Relaxed crystal structures

Cu2(NH3)4SO4 (P-421c), relaxed in r2SCAN+U:
{"group": "P-42_1c", "cell": {"a": 8.334, "c": 6.202}, "sites": [["S", "2a", 0, 0, 0], ["Cu", "4d", 0, 0.5, -0.0029], ["O", "8e", 0.1265, 0.0726, 0.1375], ["N", "8e", 0.2069, 0.406, 0.0113], ["H", "8e", 0.1935, 0.2857, 0.0403], ["H", "8e", 0.2703, 0.4544, 0.1372], ["H", "8e", 0.2761, 0.4173, 0.876]]}

Li2CuPO4 (Pmn21), relaxed in r2SCAN+U:
{"group": "Pmn2_1", "cell": {"a": 6.204, "b": 5.211, "c": 4.993}, "sites": [["Li", "4b", 0.2493, 0.3248, 0.986], ["Cu", "2a", 0.5, 0.8234, 0.99], ["P", "2a", 0, 0.8185, -0.0105], ["O", "4b", 0.2013, 0.6808, 0.875], ["O", "2a", 0, 0.1042, 0.9059], ["O", "2a", 0.5, 0.2019, 0.7974]]}

Li5Cu(PO4)2 (Pm), relaxed in r2SCAN+U:
{"group": "Pm", "cell": {"a": 5.214, "b": 6.16, "c": 4.916, "beta": 90.12}, "sites": [["Li", "2c", 0.326, 0.249, 0.986], ["Li", "2c", 0.6743, 0.2528, 0.4843], ["Cu", "1b", 0.8239, 0.5, 0.9907], ["Li", "1a", 0.1589, 0, 0.4819], ["P", "1a", 0.8256, 0, 0.9893], ["P", "1b", 0.1828, 0.5, 0.4919], ["O", "2c", 0.6806, 0.2012, 0.8788], ["O", "2c", 0.3143, 0.293, 0.381], ["O", "1a", 0.1052, 0, 0.8873], ["O", "1b", 0.8956, 0.5, 0.4102], ["O", "1b", 0.2031, 0.5, 0.8049], ["O", "1a", 0.8194, 0, 0.303]]}

CuAlSiO4 (R-3), relaxed in r2SCAN+U:
{"group": "R-3", "cell": {"a": 13.821, "c": 9.145}, "sites": [["Cu", "18f", 0.1927, 0.9812, 0.7701], ["Si", "18f", 0.1936, 0.9921, 0.4206], ["Al", "18f", 0.1972, 0.9799, 0.0863], ["O", "18f", 0.1956, 0.1367, 0.7356], ["O", "18f", 0.3593, 0.0155, 0.7656], ["O", "18f", 0.1146, 0.8887, 0.95], ["O", "18f", 0.1143, 0.9118, 0.5532]]}

CuAlSiO4 (R3), relaxed in r2SCAN+U:
{"group": "R3", "cell": {"a": 13.824, "c": 9.135}, "sites": [["Cu", "9b", 0.193, 0.9845, 0.75], ["Cu", "9b", 0.8066, 0.0138, 0.2394], ["Si", "9b", 0.1999, 0.9954, 0.4119], ["Si", "9b", 0.8045, 0.017, 0.9114], ["Al", "9b", 0.1954, 0.9821, 0.0768], ["Al", "9b", 0.8001, 0.0048, 0.5773], ["O", "9b", 0.1963, 0.1391, 0.7497], ["O", "9b", 0.8055, 0.8609, 0.2547], ["O", "9b", 0.3536, 0.0083, 0.7424], ["O", "9b", 0.6515, 1.0038, 0.2467], ["O", "9b", 0.1079, 0.8921, 0.9402], ["O", "9b", 0.8817, 0.0955, 0.4385], ["O", "9b", 0.1255, 0.9135, 0.5435], ["O", "9b", 0.8847, 0.0998, 0.0399]]}

NH4CuSO3 (R-3), relaxed in r2SCAN+U:
{"group": "R-3", "cell": {"a": 5.461, "c": 24.171}, "sites": [["Cu", "6c", 0, 0, 0.6333], ["S", "6c", 0, 0, 0.7216], ["O", "18f", 0.4937, 0.4531, 0.0807], ["N", "6c", 0, 0, 0.1261], ["H", "6c", 0, 0, 0.1683], ["H", "18f", 0.1788, 0.1778, 0.1114]]}

NH4CuSO3 (R-3), relaxed in r2SCAN+U:
{"group": "R-3", "cell": {"a": 5.411, "c": 23.252}, "sites": [["Cu", "6c", 0, 0, 0.3005], ["S", "6c", 0, 0, 0.3924], ["O", "18f", 0.5109, 0.5476, 0.0849], ["N", "6c", 0, 0, 0.136], ["H", "6c", 0, 0, 0.1798], ["H", "18f", 0.8111, 0.8317, 0.1205]]}

Li5Cu(PO4)2 (P21/m), relaxed in r2SCAN+U:
{"group": "P2_1/m", "cell": {"a": 10.407, "b": 6.194, "c": 4.977, "beta": 89.67}, "sites": [["Li", "4f", 0.1605, 0.506, 0.3023], ["Li", "4f", 0.6653, 0.4973, 0.199], ["Cu", "2e", 0.4124, 0.75, 0.2351], ["Li", "2e", 0.9201, 0.75, 0.2978], ["P", "2e", 0.4075, 0.25, 0.3072], ["P", "2e", 0.9138, 0.25, 0.1943], ["O", "4f", 0.3377, 0.0493, 0.193], ["O", "4f", 0.8432, 0.0463, 0.2976], ["O", "2e", 0.0532, 0.25, 0.2981], ["O", "2e", 0.5503, 0.25, 0.2282], ["O", "2e", 0.0858, 0.75, 0.1171], ["O", "2e", 0.6051, 0.75, 0.3833]]}

Cu2(NH3)4SO4 (I-4), relaxed in r2SCAN+U:
{"group": "I-4", "cell": {"a": 8.698, "c": 5.907}, "sites": [["S", "2a", 0, 0, 0], ["Cu", "4f", 0, 0.5, -0.0007], ["O", "8g", 0.0863, 0.1095, 0.1447], ["N", "8g", 0.1997, 0.4139, 0.0154], ["H", "8g", 0.1834, 0.2998, 0.0512], ["H", "8g", 0.2639, 0.4617, 0.1427], ["H", "8g", 0.265, 0.4209, 0.8714]]}

Cu2(NH3)4SO4 (I-42d), relaxed in r2SCAN+U:
{"group": "I-42d", "cell": {"a": 12.026, "c": 6.176}, "sites": [["S", "4a", 0, 0, 0], ["Cu", "8d", 0.3181, 0.25, 0.125], ["O", "16e", 0.0739, 0.0683, 0.1395], ["N", "16e", 0.3157, 0.0939, 0.156], ["H", "16e", 0.2342, 0.0691, 0.1489], ["H", "16e", 0.3572, 0.0482, 0.0418], ["H", "16e", 0.3488, 0.0711, 0.3016]]}
